Relaxed surfaces of Nb3Pd (Pm-3n)

Miller indices refer to the conventional cell with roughly a = 5.2 Å. A slab's termination, or an adsorbate's site, needn't be the most stable one. Unless it was free, the lattice is the bulk crystal's, which may come from another functional.

A (211) slab (24 Nb and 8 Pd atoms), relaxed in r2SCAN:
32
Lattice="7.3179 0 0 0 8.9625 0 0 0 22.1737" pbc="T T F"
Nb 2.692 3.92 7.651
Nb 4.626 8.401 7.651
Nb 1.972 0.561 7.984
Pd 7.3 2.848 8.029
Nb 5.346 5.042 7.984
Pd 0.018 7.329 8.029
Nb 4.454 2.27 8.508
Nb 2.864 6.752 8.508
Nb 6.371 0.679 9.421
Nb 0.947 5.16 9.421
Nb 1.898 2.219 10.023
Nb 5.42 6.701 10.023
Pd 3.66 0.021 10.202
Pd 3.658 4.502 10.202
Nb 6.364 3.745 10.522
Nb 0.954 8.226 10.522
Nb 4.613 2.23 11.652
Nb 2.705 6.712 11.652
Pd 0.001 1.473 11.972
Pd 7.317 5.954 11.972
Nb 1.761 3.756 12.15
Nb 5.557 8.237 12.15
Nb 2.712 0.815 12.753
Nb 4.606 5.296 12.753
Nb 6.523 3.705 13.666
Nb 0.795 8.186 13.666
Pd 3.676 3.127 14.144
Pd 3.641 7.609 14.144
Nb 5.631 0.933 14.19
Nb 1.687 5.414 14.19
Nb 0.967 2.055 14.523
Nb 6.351 6.536 14.523

A (211) slab with O added as an adsorbate (24 Nb, 1 O and 8 Pd atoms), relaxed in r2SCAN with the first 16 atoms held:
33
Lattice="7.3179 0 0 0 8.9625 0 0 0 22.1737" pbc="T T F"
Nb 2.692 3.92 6.401
Nb 4.626 8.401 6.401
Nb 1.972 0.561 6.734
Nb 5.346 5.042 6.734
Pd 7.3 2.848 6.779
Pd 0.018 7.329 6.779
Nb 4.454 2.27 7.258
Nb 2.864 6.752 7.258
Nb 6.371 0.679 8.171
Nb 0.947 5.16 8.171
Nb 1.898 2.219 8.773
Nb 5.42 6.701 8.773
Pd 3.66 0.021 8.952
Pd 3.658 4.502 8.952
Nb 6.364 3.745 9.272
Nb 0.954 8.226 9.272
Nb 4.614 2.234 10.388
Nb 2.712 6.701 10.372
Pd 7.31 1.495 10.724
Pd 7.314 5.94 10.767
Nb 1.765 3.752 10.943
Nb 5.557 8.248 10.892
Nb 2.719 0.82 11.491
Nb 4.627 5.24 11.479
Nb 0.812 8.161 12.355
Nb 6.572 3.699 12.505
Pd 3.708 3.11 12.906
Pd 3.599 7.574 12.873
Nb 5.649 0.907 12.951
Nb 1.761 5.449 13.016
Nb 1.011 1.897 13.269
Nb 6.188 6.624 13.292
O 7.296 5.047 13.884

A (211) slab (24 Nb and 8 Pd atoms), relaxed in HSE06+D4 with the first 16 atoms held:
32
Lattice="7.3179 0 0 0 8.9625 0 0 0 22.1737" pbc="T T F"
Nb 2.692 3.92 6.401
Nb 4.626 8.401 6.401
Nb 1.972 0.561 6.734
Nb 5.346 5.042 6.734
Pd 7.3 2.848 6.779
Pd 0.018 7.329 6.779
Nb 4.454 2.27 7.258
Nb 2.864 6.752 7.258
Nb 6.371 0.679 8.171
Nb 0.947 5.16 8.171
Nb 1.898 2.219 8.773
Nb 5.42 6.701 8.773
Pd 3.66 0.021 8.952
Pd 3.658 4.502 8.952
Nb 6.364 3.745 9.272
Nb 0.954 8.226 9.272
Nb 4.612 2.239 10.365
Nb 2.706 6.72 10.365
Pd 7.311 1.482 10.664
Pd 0.007 5.963 10.664
Nb 1.75 3.761 10.871
Nb 5.568 8.242 10.871
Nb 2.695 0.862 11.457
Nb 4.623 5.343 11.457
Nb 6.521 3.709 12.343
Nb 0.797 8.191 12.343
Pd 3.699 3.159 12.827
Pd 3.619 7.64 12.827
Nb 5.683 0.925 12.872
Nb 1.635 5.406 12.872
Nb 0.926 2.006 13.227
Nb 6.392 6.487 13.227

A (211) slab with O added as an adsorbate (24 Nb, 1 O and 8 Pd atoms), relaxed in HSE06+D4 with the first 16 atoms held:
33
Lattice="7.3179 0 0 0 8.9625 0 0 0 22.1737" pbc="T T F"
Nb 2.692 3.92 6.401
Nb 4.626 8.401 6.401
Nb 1.972 0.561 6.734
Nb 5.346 5.042 6.734
Pd 7.3 2.848 6.779
Pd 0.018 7.329 6.779
Nb 4.454 2.27 7.258
Nb 2.864 6.752 7.258
Nb 6.371 0.679 8.171
Nb 0.947 5.16 8.171
Nb 1.898 2.219 8.773
Nb 5.42 6.701 8.773
Pd 3.66 0.021 8.952
Pd 3.658 4.502 8.952
Nb 6.364 3.745 9.272
Nb 0.954 8.226 9.272
Nb 2.715 6.713 10.34
Nb 4.61 2.241 10.353
Pd 7.301 1.508 10.674
Pd 0.007 5.946 10.719
Nb 1.765 3.765 10.914
Nb 5.57 8.262 10.857
Nb 4.649 5.273 11.434
Nb 2.702 0.855 11.451
Nb 0.801 8.17 12.292
Nb 6.589 3.709 12.435
Pd 3.748 3.143 12.846
Pd 3.59 7.602 12.811
Nb 5.685 0.897 12.878
Nb 1.754 5.455 12.937
Nb 0.995 1.87 13.209
Nb 6.192 6.599 13.229
O 7.301 5.043 13.796
